Relaxed surfaces of MgHg2ZnTe4 (I-42m)

Miller indices refer to the conventional cell with roughly a = 6.4 Å, c = 12.8 Å. A slab's termination, or an adsorbate's site, needn't be the most stable one. Unless it was free, the lattice is the bulk crystal's, which may come from another functional.

A (001) slab with H added as an adsorbate (1 H, 4 Hg, 2 Mg, 8 Te and 2 Zn atoms), relaxed in RPBE with the first 11 atoms held:
17
Lattice="6.5995 0 0 0 6.5995 0 0 0 27.4433" pbc="T T F"
Hg 0 3.3 7.26
Te 1.944 1.489 7.552
Te 4.655 5.111 7.552
Mg 0 0 9.154
Zn 3.3 3.3 9.172
Te 4.933 1.739 10.728
Te 1.667 4.861 10.728
Hg 3.3 0 12.377
Hg 0 3.3 12.566
Te 1.633 1.561 14.215
Te 4.967 5.039 14.215
Zn 6.599 0 15.746
Mg 3.3 3.3 15.768
Te 5.28 1.853 17.329
H 0.005 3.302 17.331
Te 1.32 4.748 17.328
Hg 3.296 0.007 18.582

A (001) slab with H added as an adsorbate (1 H, 4 Hg, 2 Mg, 8 Te and 2 Zn atoms), relaxed in RPBE with the first 11 atoms held:
17
Lattice="6.5995 0 0 0 6.5995 0 0 0 27.4433" pbc="T T F"
Hg 0 3.3 7.26
Te 1.944 1.489 7.552
Te 4.655 5.111 7.552
Mg 0 0 9.154
Zn 3.3 3.3 9.172
Te 4.933 1.739 10.728
Te 1.667 4.861 10.728
Hg 3.3 0 12.377
Hg 0 3.3 12.566
Te 1.633 1.561 14.215
Te 4.967 5.039 14.215
Zn 6.567 0.033 15.758
Mg 3.352 3.254 15.775
Te 1.15 4.572 17.232
Te 5.442 1.975 17.337
H 2.115 5.536 18.409
Hg 3.562 0.281 18.689

A (001) slab with H added as an adsorbate (1 H, 4 Hg, 2 Mg, 8 Te and 2 Zn atoms), relaxed in RPBE with the first 11 atoms held:
17
Lattice="6.5995 0 0 0 6.5995 0 0 0 27.4433" pbc="T T F"
Hg 0 3.3 7.26
Te 1.944 1.489 7.552
Te 4.655 5.111 7.552
Mg 0 0 9.154
Zn 3.3 3.3 9.172
Te 4.933 1.739 10.728
Te 1.667 4.861 10.728
Hg 3.3 0 12.377
Hg 0 3.3 12.566
Te 1.633 1.561 14.215
Te 4.967 5.039 14.215
Zn 0.429 6.136 15.491
Mg 3.255 3.382 15.881
Te 5.518 2.331 17.44
Te 1.322 4.709 17.518
Hg 3.424 0.188 17.745
H 4.988 2.824 18.955

A (001) slab with H added as an adsorbate (1 H, 4 Hg, 2 Mg, 8 Te and 2 Zn atoms), relaxed in RPBE with the first 11 atoms held:
17
Lattice="6.5995 0 0 0 6.5995 0 0 0 27.4433" pbc="T T F"
Hg 0 3.3 7.26
Te 1.944 1.489 7.552
Te 4.655 5.111 7.552
Mg 0 0 9.154
Zn 3.3 3.3 9.172
Te 4.933 1.739 10.728
Te 1.667 4.861 10.728
Hg 3.3 0 12.377
Hg 0 3.3 12.566
Te 1.633 1.561 14.215
Te 4.967 5.039 14.215
Zn 6.17 0.465 15.468
Mg 3.354 3.193 15.895
H 0.475 4.873 16.547
Te 5.306 1.84 17.537
Hg 3.168 6.411 17.728
Te 1.283 4.057 17.782

A (001) slab with H added as an adsorbate (1 H, 4 Hg, 2 Mg, 8 Te and 2 Zn atoms), relaxed in RPBE with the first 11 atoms held:
17
Lattice="6.5995 0 0 0 6.5995 0 0 0 27.4433" pbc="T T F"
Hg 0 3.3 7.26
Te 1.944 1.489 7.552
Te 4.655 5.111 7.552
Mg 0 0 9.154
Zn 3.3 3.3 9.172
Te 4.933 1.739 10.728
Te 1.667 4.861 10.728
Hg 3.3 0 12.377
Hg 0 3.3 12.566
Te 1.633 1.561 14.215
Te 4.967 5.039 14.215
H 5.97 5.839 15.59
Mg 3.327 3.309 15.83
Zn 0.431 0.397 16.347
Te 5.387 2.168 17.658
Te 1.731 4.93 17.706
Hg 3.676 0.139 17.997

A (001) slab with OH added as an adsorbate (1 H, 4 Hg, 2 Mg, 1 O, 8 Te and 2 Zn atoms, net moment 0.1 μB), relaxed in RPBE with the first 11 atoms held:
18
Lattice="6.5995 0 0 0 6.5995 0 0 0 27.4433" pbc="T T F"
Hg 0 3.3 7.26
Te 1.944 1.489 7.552
Te 4.655 5.111 7.552
Mg 0 0 9.154
Zn 3.3 3.3 9.172
Te 4.933 1.739 10.728
Te 1.667 4.861 10.728
Hg 3.3 0 12.377
Hg 0 3.3 12.566
Te 1.633 1.561 14.215
Te 4.967 5.039 14.215
Zn 0.048 6.55 15.69
Mg 3.157 3.427 15.84
O 4.136 3.13 17.485
Te 1.218 4.85 17.501
Hg 3.522 6.215 17.832
Te 5.766 1.069 17.957
H 3.603 3.048 18.292

A (001) slab with OH added as an adsorbate (1 H, 4 Hg, 2 Mg, 1 O, 8 Te and 2 Zn atoms, net moment 0.3 μB), relaxed in RPBE with the first 11 atoms held:
18
Lattice="6.5995 0 0 0 6.5995 0 0 0 27.4433" pbc="T T F"
Hg 0 3.3 7.26
Te 1.944 1.489 7.552
Te 4.655 5.111 7.552
Mg 0 0 9.154
Zn 3.3 3.3 9.172
Te 4.933 1.739 10.728
Te 1.667 4.861 10.728
Hg 3.3 0 12.377
Hg 0 3.3 12.566
Te 1.633 1.561 14.215
Te 4.967 5.039 14.215
Mg 2.091 2.133 16.927
Zn 4.834 4.891 16.905
O 3.43 3.497 17.29
H 3.836 3.13 18.097
Te 3.828 0.307 18.443
Te 6.543 3.337 18.453
Hg 1.745 5.274 18.764

A (001) slab with OH added as an adsorbate (1 H, 4 Hg, 2 Mg, 1 O, 8 Te and 2 Zn atoms, net moment 1 μB), relaxed in RPBE with the first 11 atoms held:
18
Lattice="6.5995 0 0 0 6.5995 0 0 0 27.4433" pbc="T T F"
Hg 0 3.3 7.26
Te 1.944 1.489 7.552
Te 4.655 5.111 7.552
Mg 0 0 9.154
Zn 3.3 3.3 9.172
Te 4.933 1.739 10.728
Te 1.667 4.861 10.728
Hg 3.3 0 12.377
Hg 0 3.3 12.566
Te 1.633 1.561 14.215
Te 4.967 5.039 14.215
Zn 0.087 0.016 15.833
O 2.513 2.184 16.385
Mg 3.747 3.699 16.439
H 1.665 2.358 16.84
Te 5.752 1.996 17.696
Te 1.6 5.241 17.739
Hg 3.656 0.342 17.959

A (001) slab (4 Hg, 2 Mg, 8 Te and 2 Zn atoms), relaxed in RPBE with the first 11 atoms held:
16
Lattice="6.5995 0 0 0 6.5995 0 0 0 27.4433" pbc="T T F"
Hg 0 3.3 7.26
Te 1.944 1.489 7.552
Te 4.655 5.111 7.552
Mg 0 0 9.154
Zn 3.3 3.3 9.172
Te 4.933 1.739 10.728
Te 1.667 4.861 10.728
Hg 3.3 0 12.377
Hg 0 3.3 12.566
Te 1.633 1.561 14.215
Te 4.967 5.039 14.215
Mg 3.302 3.298 15.776
Zn 0.001 6.598 15.761
Te 5.244 1.809 17.375
Te 1.359 4.789 17.375
Hg 3.297 0.004 17.66
